Relaxed point defects in ThFeAsN (P4/nmm)

Each is one defect in a periodic cell, named by the atoms that it adds and removes. Nearby atoms may have rearranged, and its site needn't be the most stable one. Unless it was free, the lattice is the bulk crystal's, which may come from another functional.

One interstitial Si atom (As16Fe16N16SiTh16), relaxed in r2SCAN with the lattice free:
65
Lattice="-0.0313 -4.0271 -8.8923 8.1652 8.1731 -0.0262 12.1196 -12.0759 -17.7326" pbc="T T T"
Th 13.138 -11.019 -23.361
Th 17.222 -6.945 -23.367
N 13.131 -13.057 -22.208
N 15.182 -11.007 -22.217
N 13.157 -8.993 -22.183
N 15.212 -6.953 -22.179
Th 11.084 -13.053 -21.061
Th 15.194 -8.984 -21.031
As 9.031 -11.017 -19.161
As 13.08 -10.838 -19.145
As 13.178 -6.954 -19.141
As 17.244 -6.95 -19.121
Fe 10.997 -10.94 -17.763
Fe 9.025 -8.981 -17.752
Fe 11.143 -7.009 -17.773
Fe 17.231 -4.884 -17.784
Fe 13.093 -8.925 -17.686
Fe 15.211 -6.984 -17.749
Fe 13.21 -4.964 -17.733
Fe 15.246 -2.928 -17.744
As 6.966 -9.049 -16.422
As 15.225 -4.953 -16.359
As 11.057 -8.985 -16.331
As 11.152 -5.055 -16.317
Th 5.061 -7.05 -14.487
Th 9.1 -7.008 -14.477
Th 9.135 -2.943 -14.476
Th 13.221 -2.942 -14.446
N 9.087 -9.042 -13.322
N 3.013 -7.037 -13.319
N 7.078 -7.013 -13.31
N 11.131 -6.993 -13.308
N 9.107 -4.964 -13.32
N 11.16 -2.935 -13.289
N 9.133 -0.903 -13.321
N 13.221 -0.892 -13.282
Th 7.075 -4.972 -12.172
Th 11.175 -0.89 -12.168
Th 15.245 -0.873 -12.153
Th 11.14 -4.957 -12.15
As 5.073 -2.927 -10.303
As 13.32 1.086 -10.263
As 9.118 -2.931 -10.245
As 9.191 1.099 -10.228
Fe 8.466 3.298 -9.414
Si 10.644 3.007 -9.198
Fe 4.89 -4.963 -8.969
Fe 3.051 -2.973 -8.932
Fe 7.079 -2.983 -8.881
Fe 5.043 -0.919 -8.88
Fe 9.15 -0.928 -8.821
Fe 11.381 0.896 -8.82
Fe 7.098 1.104 -8.837
As 3.005 -0.962 -7.511
As 7.093 -0.939 -7.494
As 7.048 3.196 -7.504
As 11.384 3.054 -7.062
Th 5.099 1.076 -5.634
Th 9.176 5.142 -5.626
N 5.092 -0.959 -4.471
N 5.103 3.103 -4.466
N 7.139 5.143 -4.467
N 7.125 1.087 -4.45
Th 3.064 -0.953 -3.343
Th 7.121 3.115 -3.296
